Relaxed point defects in Ba3Tl2P4 (C2/c)

Each is one defect in a periodic cell, named by the atoms that it adds and removes. Nearby atoms may have rearranged, and its site needn't be the most stable one. Unless it was free, the lattice is the bulk crystal's, which may come from another functional.

Ba in place of one P atom (Ba19P23Tl12, charge +2, atomic moments summing to 0.5 μB), relaxed in r2SCAN:
54
Lattice="0 11.0334 0 -7.1136 5.5167 7.2207 14.0207 0 7.2007" pbc="T T T"
Ba 0.059 0.988 1.825
Tl 4.148 4.06 3.071
Ba 1.737 6.813 3.133
P -1.733 7.286 3.431
P 2.206 10.02 3.379
P 1.561 3.507 3.709
Ba -1.845 4.149 3.713
P 5.642 1.912 3.878
Ba 5.327 9.544 4.105
P -2.198 11.854 4.102
P 4.728 6.426 4.195
Tl -4.218 6.795 4.297
Tl 3.197 12.3 4.654
Ba -0.344 9.246 5.295
Ba 7.086 4.461 5.447
Ba 0.198 12.659 5.774
Tl 11.232 1.404 6.562
Tl -3.097 12.309 6.578
P 9.222 6.543 6.709
Tl 4.11 7.031 6.714
Ba 8.766 9.666 6.679
P -4.784 6.425 6.845
Ba -5.397 9.521 6.788
P 8.641 1.954 7.025
P -5.547 12.932 7.049
Ba 1.792 4.435 7.16
P 1.504 7.45 7.159
Ba 12.322 6.925 7.257
P 5.319 9.277 7.43
P -1.661 14.532 7.368
P 12.464 3.603 7.455
Tl 2.572 10.077 7.551
P 11.832 10.092 7.589
Ba 5.418 12.544 7.627
P 4.827 4.625 7.688
P -2.275 10.036 7.735
Tl 9.875 4.232 7.836
Ba -1.821 6.804 7.946
Tl -4.291 15.126 8.034
Ba 7.033 6.694 8.975
Ba -0.259 12.085 9.276
Tl 11.033 9.599 9.972
Tl 4.193 4.233 10.207
P 2.109 10.176 10.241
P 9.066 4.529 10.307
Ba 8.728 12.417 10.427
P 1.559 14.668 10.512
Ba 1.761 7.037 10.562
P 8.562 9.089 10.689
Ba 5.194 9.669 10.962
P 5.405 12.983 11.012
P 4.856 6.536 11.303
Tl 2.794 12.403 11.399
Ba 7 15.501 12.611

Ba in place of one P atom (Ba19P23Tl12, charge +4, atomic moments summing to 0.4 μB), loosely relaxed in r2SCAN:
54
Lattice="0 11.0334 0 -7.1136 5.5167 7.2207 14.0207 0 7.2007" pbc="T T T"
Ba -0.302 11.97 1.834
Tl 3.044 1.461 2.203
Tl 4.17 4.351 3.004
P 5.434 1.923 3.332
Ba 1.701 6.982 3.342
P 2.214 10.213 3.32
P 1.617 3.566 3.379
Ba -1.79 4.06 3.842
P -1.67 7.451 3.807
Ba 5.38 9.649 3.847
P 4.874 6.542 4.133
P -2.245 11.977 4.175
Ba 7 4.392 5.447
Ba -0.214 9.859 5.387
Ba 3.146 12.703 5.423
Tl 11.043 1.308 6.603
Tl 4.112 6.83 6.596
Tl -2.951 12.259 6.66
P 9.11 6.447 6.816
Ba 8.629 9.587 6.783
P -4.836 6.377 6.97
P 1.589 7.446 7.045
P 8.51 1.93 7.093
Ba -1.613 6.832 7.079
Ba -5.449 9.568 7.053
P -5.538 12.867 7.116
P 5.296 9.169 7.322
Ba 1.452 4.414 7.395
P 12.334 3.519 7.537
P -1.667 14.531 7.46
P 4.605 4.264 7.592
Ba 12.223 6.915 7.59
P -2.285 9.977 7.73
P 11.651 10.01 7.675
Tl 2.75 9.813 7.791
Tl 9.772 4.153 7.965
Tl -4.234 14.98 7.994
Ba 5.611 12.34 8.295
Ba 6.882 6.606 9.05
Ba -0.147 12.026 9.081
Tl 4.106 4.152 10.234
Tl 10.97 9.72 10.165
P 2.156 10.158 10.345
P 9.052 4.572 10.465
Ba 1.661 7.021 10.513
P 1.513 14.625 10.606
P 8.462 9.095 10.779
Ba 8.701 12.454 10.848
P 4.725 6.464 11.322
P 5.351 12.982 11.341
Ba 5.159 9.574 11.448
Tl 9.781 6.885 11.465
Tl 2.736 12.4 11.569
Ba 6.873 15.505 12.758

Ba in place of one Tl atom (Ba19P24Tl11, charge -1), relaxed in r2SCAN:
54
Lattice="0 11.0334 0 -7.1136 5.5167 7.2207 14.0207 0 7.2007" pbc="T T T"
Ba -0.095 1.013 1.643
Tl 4.115 4.258 2.796
P 1.393 3.935 2.914
Tl -2.885 9.713 2.931
P 2.102 9.963 3.026
Ba 1.69 6.945 3.401
P 5.645 2.039 3.481
P -1.653 7.472 3.793
Ba -1.71 4.133 3.875
Ba 5.246 9.639 3.894
P -2.126 12.029 4.007
P 4.845 6.483 4.093
Ba 2.739 1.595 4.212
Ba 6.924 4.31 5.41
Ba 0.02 9.948 5.404
Tl 11.085 1.328 6.529
Tl -2.888 12.384 6.49
Tl 4.087 6.814 6.555
P -4.872 6.476 6.755
P 9.181 6.477 6.773
P -5.489 12.932 6.83
Ba 8.646 9.605 6.89
Ba -5.364 9.656 6.929
P 1.54 7.401 7.037
P 8.53 1.877 7.088
P 2.158 11.978 7.058
Ba 1.599 4.043 7.313
P 12.361 3.566 7.389
P 5.34 9.08 7.364
P -1.648 14.61 7.393
Ba -1.773 6.93 7.456
Ba 12.319 6.918 7.58
P 11.751 10.025 7.587
P -2.239 10.092 7.553
P 4.746 4.491 7.694
Ba 5.235 12.376 7.841
Tl -4.241 15.136 7.832
Tl 9.793 4.155 7.854
Tl 2.777 9.648 7.994
Ba 6.945 6.601 8.989
Ba -0.122 11.971 9.103
Tl 4.106 4.177 10.237
P 9.143 4.559 10.348
Ba 1.663 6.955 10.43
P 2.191 10.005 10.544
P 8.553 9.137 10.578
Ba 8.745 12.451 10.567
P 1.505 14.645 10.68
P 5.352 12.959 11.112
P 4.781 6.496 11.281
Ba 5.254 9.609 11.294
Tl 9.802 6.88 11.458
Tl 2.758 12.368 11.509
Ba 6.962 15.468 12.617

Tl in place of one P atom (Ba18P23Tl13, charge -2), loosely relaxed in r2SCAN:
54
Lattice="0 11.0334 0 -7.1136 5.5167 7.2207 14.0207 0 7.2007" pbc="T T T"
Ba 0.13 1.003 1.722
Ba 1.757 7.038 2.651
P 1.439 3.772 2.882
Tl 4.07 4.131 2.948
Tl -2.773 9.625 2.862
P 2.289 10.082 3.083
P -1.471 7.367 3.624
Ba -1.714 4.059 3.665
P 5.419 1.929 3.862
P -2.063 11.905 3.981
Tl -4.043 6.792 4.216
P 4.44 6.408 4.303
Tl 2.711 12.485 4.472
Ba 5.123 9.607 4.57
Ba 0.068 9.769 5.418
Ba 6.774 4.447 5.518
Ba 1.528 4.836 5.954
Tl -2.812 12.341 6.417
Tl 11.236 1.274 6.455
P -4.814 6.454 6.666
P -5.435 12.928 6.698
P 9.168 6.413 6.8
Ba -5.322 9.561 6.805
P 8.679 1.885 6.997
Ba 8.788 9.579 6.974
P -1.554 14.595 7.142
Tl 4.133 6.835 7.201
P 12.452 3.521 7.3
Ba 12.298 6.851 7.28
P 1.386 7.586 7.376
Tl 2.151 12.96 7.457
P 4.13 3.93 7.579
P 11.933 10.011 7.576
P -2.224 10.065 7.631
Tl -4.1 15.184 7.747
Tl 9.881 4.115 7.8
P 5.641 9.346 7.799
Tl 2.816 9.956 7.764
Ba -1.799 6.893 7.91
Ba 5.697 12.389 7.971
Ba 7.056 6.655 9.037
Ba -0.503 12.238 9.282
Tl 3.871 15.055 10.168
P 9.181 4.48 10.298
P 1.9 10.099 10.341
Ba 1.536 6.872 10.555
P 8.681 9.031 10.56
Ba 8.825 12.36 10.578
P 1.309 14.594 10.946
Ba 5.015 9.568 11.046
P 4.703 6.379 11.13
P 5.309 12.889 11.197
Tl 2.609 12.298 11.496
Ba 6.952 15.458 12.516

Tl in place of one P atom (Ba18P23Tl13, charge -1, atomic moments summing to 0.4 μB), relaxed in r2SCAN:
54
Lattice="0 11.0334 0 -7.1136 5.5167 7.2207 14.0207 0 7.2007" pbc="T T T"
Ba 0.116 0.989 1.744
Ba 1.712 7.003 2.626
P 1.39 3.766 2.844
Tl 4.016 4.003 2.958
P 2.266 10.047 3.098
P -1.553 7.32 3.574
Ba -1.769 4.039 3.731
P 5.425 1.876 3.985
P -2.113 11.88 3.98
P 4.453 6.37 4.237
Tl -4.117 6.774 4.2
Ba 5.182 9.55 4.259
Tl 2.591 12.416 4.645
Ba -0.046 9.664 5.333
Ba 6.874 4.457 5.45
Ba 1.646 4.766 5.858
Tl -2.806 12.294 6.434
Tl 11.205 1.296 6.564
P -4.741 6.422 6.711
Ba -5.333 9.515 6.745
P -5.416 12.903 6.698
P 9.18 6.423 6.817
Tl 3.984 7.066 6.931
P 8.606 1.86 7.024
Ba 8.735 9.552 6.989
P -1.482 14.521 7.249
P 12.421 3.538 7.339
Ba 12.322 6.838 7.296
P 1.373 7.515 7.322
Ba 5.476 12.432 7.5
P 5.466 9.22 7.586
P -2.259 9.972 7.635
P 11.875 9.997 7.584
Tl 2.607 10.126 7.689
Tl 9.855 4.109 7.817
P 4.436 4.474 7.756
Tl -4.068 15.129 7.784
Ba -1.764 6.839 7.951
Tl 2.269 13.655 8.252
Ba 6.944 6.521 8.993
Ba -0.456 12.032 9.192
Tl 11.185 9.595 10.063
P 9.128 4.467 10.299
P 1.99 10.069 10.365
Tl 4.139 15.149 10.377
Ba 1.636 6.887 10.531
P 8.602 9.01 10.516
Ba 8.748 12.361 10.519
Ba 5.14 9.594 10.95
P 1.472 14.562 10.885
P 5.372 12.866 11.092
P 4.799 6.463 11.297
Tl 2.725 12.25 11.545
Ba 7.039 15.462 12.613

Tl in place of one Ba atom (Ba17P24Tl13, charge +1), relaxed in r2SCAN:
54
Lattice="0 11.0334 0 -7.1136 5.5167 7.2207 14.0207 0 7.2007" pbc="T T T"
Tl -0.023 11.447 1.79
Tl 4.202 4.264 2.903
P 2.047 10.127 3.03
P 1.642 3.686 3.415
Ba 1.712 6.936 3.362
P 5.415 1.961 3.645
Ba -1.685 3.974 3.645
P -2.134 11.908 3.781
P -1.716 7.363 3.896
P 4.875 6.566 4.042
Ba 5.264 9.714 3.999
Tl 2.845 1.422 4.174
Tl -4.312 6.799 4.442
Ba 7.004 4.414 5.412
Ba -0.043 10 5.374
Tl -2.834 12.329 6.379
Tl 4.18 6.893 6.546
Tl 11.152 1.419 6.618
P 2.184 12.027 6.691
Ba 1.697 4.119 6.828
P 9.169 6.561 6.772
Ba 8.716 9.705 6.789
P 1.578 7.476 6.917
P -5.446 12.889 6.932
P -5.014 6.384 7.048
P 8.584 1.954 7.142
Ba -5.454 9.495 7.194
P -1.633 14.615 7.227
P 12.365 3.669 7.401
Ba -1.785 6.908 7.415
Ba 12.313 6.937 7.428
P 5.412 9.158 7.388
P -2.249 10.07 7.598
P 4.774 4.584 7.687
Ba 5.234 12.483 7.703
Tl 2.807 9.724 7.818
P 11.93 10.135 7.785
Tl -4.153 15.049 7.822
Tl 9.809 4.25 7.918
Ba 6.972 6.645 9.045
Ba -0.083 12.162 8.965
Tl 4.07 4.207 10.203
Tl 11.024 9.534 10.218
Ba 1.653 6.955 10.302
P 2.081 10.085 10.331
P 9.101 4.533 10.422
Ba 8.656 12.417 10.597
P 1.474 14.668 10.631
P 8.508 9.097 10.8
P 5.3 12.979 11.079
Ba 5.178 9.633 11.207
P 4.716 6.51 11.326
Tl 2.705 12.393 11.471
Ba 6.913 15.516 12.657

Tl in place of one Ba atom (Ba17P24Tl13, charge -1), relaxed in r2SCAN:
54
Lattice="0 11.0334 0 -7.1136 5.5167 7.2207 14.0207 0 7.2007" pbc="T T T"
Ba -0.06 1.08 1.764
Tl 4.195 4.204 2.925
P 1.6 3.592 3.229
P 2.121 10.054 3.166
Ba 1.725 6.883 3.463
P 5.426 1.912 3.726
P -1.639 7.439 3.816
Ba 5.235 9.647 4.01
P -2.258 12.02 4.049
Ba -1.683 4.086 4.115
P 4.882 6.496 4.051
Tl 2.818 12.414 4.174
Tl -4.208 6.852 4.3
Ba 7.036 4.383 5.377
Ba -0.09 10.002 5.405
Tl 11.115 1.332 6.492
Tl 4.152 6.884 6.556
Tl -2.962 12.375 6.579
P 2.116 12.141 6.681
Tl 1.823 4.105 6.793
P 9.188 6.44 6.796
P -4.913 6.48 6.787
P 1.569 7.459 6.924
Ba 8.689 9.616 6.915
Ba -5.362 9.619 6.953
P 8.566 1.904 7.096
P -5.551 12.918 7.067
P 12.407 3.57 7.309
P 5.392 9.153 7.437
P -1.764 14.638 7.432
Ba -1.768 6.888 7.521
Ba 5.195 12.483 7.537
P 4.742 4.561 7.641
Ba 12.296 6.886 7.605
P 11.801 10.041 7.63
Tl 2.739 9.761 7.749
P -2.219 10.083 7.663
Tl 9.862 4.133 7.92
Tl -4.298 15.178 7.911
Ba -0.019 12.31 8.947
Ba 6.981 6.562 9.02
Tl 4.039 4.128 10.142
Tl 11.107 9.692 10.137
Ba 1.659 6.861 10.232
P 2.057 10.059 10.3
P 9.196 4.519 10.422
Ba 8.662 12.432 10.504
P 8.547 9.101 10.635
P 1.501 14.621 10.805
P 5.32 12.929 10.979
Ba 5.173 9.609 11.09
P 4.728 6.46 11.233
Tl 2.757 12.326 11.523
Ba 6.91 15.439 12.624
